Relaxed surfaces of InSnF7 (P21)

Miller indices refer to the conventional cell with roughly a = 5.6 Å, b = 5.3 Å, c = 8.0 Å, beta = 105.0°. A slab's termination, or an adsorbate's site, needn't be the most stable one. Unless it was free, the lattice is the bulk crystal's, which may come from another functional.

A (001) slab (28 F, 4 In and 4 Sn atoms), relaxed in r2SCAN+rVV10:
36
Lattice="5.4235 0 0 0 5.6281 0 0 0 30.1122" pbc="T T F"
F 4.143 5.219 7.04
F 2.652 3.554 8.769
F 2.445 0.722 8.913
F 0.068 3.715 8.926
Sn 3.998 5.052 8.906
F 5.194 1.027 9.197
In 1.372 2.255 9.859
F 3.823 4.916 10.856
F 3.122 2.373 11.066
F 1.19 0.62 11.376
F 0.392 3.18 11.425
In 4.095 3.284 12.629
F 2.318 4.388 13.058
F 5.037 5.073 13.21
Sn 1.315 0.451 13.324
F 2.925 1.562 13.495
F 0.156 2.023 13.633
F 3.981 3.536 14.879
F 1.269 0.055 15.233
F 2.868 1.569 16.479
F 0.214 2.029 16.618
Sn 4.027 3.14 16.788
F 2.325 4.146 16.903
F 5.03 4.832 17.055
In 1.383 0.307 17.483
F 3.104 0.411 18.687
F 3.901 2.971 18.736
F 0.411 1.218 19.047
F 1.112 4.303 19.256
In 4.083 1.336 20.253
F 2.482 2.564 20.916
F 5.156 2.869 21.2
Sn 1.286 4.168 21.206
F 2.78 5.505 21.186
F 5.364 0.038 21.343
F 1.431 4 23.072

A (001) slab (42 F, 6 In and 6 Sn atoms), relaxed in r2SCAN+rVV10 with the first 20 atoms held:
54
Lattice="5.4235 0 0 0 5.6281 0 0 0 37.8333" pbc="T T F"
F 3.986 3.441 14.891
F 1.274 0.15 15.221
F 2.937 1.537 16.535
F 0.285 2.114 16.661
Sn 4.042 3.153 16.824
F 2.363 4.204 16.833
F 5.013 4.874 17.017
In 1.379 0.335 17.451
F 2.979 0.433 18.822
F 3.841 2.97 18.751
F 0.267 1.121 19.011
F 1.129 4.212 19.082
In 4.09 1.22 20.383
F 2.301 2.308 20.817
F 5.075 2.979 21
Sn 1.331 4.029 21.009
F 2.997 5.069 21.173
F 0.225 0.017 21.299
F 3.986 1.405 22.612
F 1.274 3.742 22.942
F 4.135 5.233 7.036
F 2.652 3.562 8.76
F 2.434 0.729 8.904
F 0.069 3.734 8.914
Sn 3.992 5.064 8.904
F 5.181 1.046 9.189
In 1.365 2.267 9.844
F 3.82 4.931 10.855
F 3.107 2.388 11.057
F 1.181 0.606 11.352
F 0.381 3.187 11.407
In 4.096 3.266 12.633
F 2.322 4.369 13.077
F 5.049 5.044 13.234
Sn 1.321 0.439 13.295
F 2.949 1.525 13.458
F 0.174 2.016 13.598
F 2.886 5.166 24.236
F 0.237 0.03 24.376
Sn 4.032 1.116 24.538
F 2.337 2.139 24.599
F 5.034 2.814 24.756
In 1.384 3.917 25.201
F 3.092 3.996 26.426
F 3.892 0.948 26.481
F 0.396 4.795 26.776
F 1.108 2.251 26.979
In 4.076 4.916 27.989
F 2.469 0.508 28.645
F 5.146 0.825 28.929
Sn 1.28 2.119 28.93
F 2.78 3.449 28.92
F 5.364 3.621 29.073
F 1.423 1.95 30.797
